Relaxed structures from a DFT study of the gas-phase addition VOCl3 + NH3 → V(NH2)(OH)Cl3

They can include metastable forms and fragments. Learned potentials proposed many of the starting structures.

A free molecule (3 Cl, 3 H, 1 N, 1 O and 1 V atoms, singlet), relaxed in ωB97X-D3(BJ):
9
pbc="F F F"
V 0.311 -0.419 -0.04
Cl 1.573 0.218 -1.792
Cl 0.733 -1.918 1.437
Cl -0.603 -1.836 -1.459
N -1.285 0.337 0.214
H -1.376 1.204 0.725
H -2.139 -0.048 -0.164
O 1.121 0.899 0.763
H 1.665 1.563 0.316

The reactants' complex (3 Cl, 3 H, 1 N, 1 O and 1 V atoms, singlet), relaxed in ωB97X-D3(BJ):
9
pbc="F F F"
V 0.456 -0.348 -0.748
Cl -1.057 -1.921 -0.378
Cl 1.767 -1.633 -1.894
Cl 2.104 0.6 0.389
O -0.098 0.653 -1.765
N -0.663 0.56 0.897
H -1.66 0.508 0.715
H -0.378 1.526 1.027
H -0.471 0.055 1.758
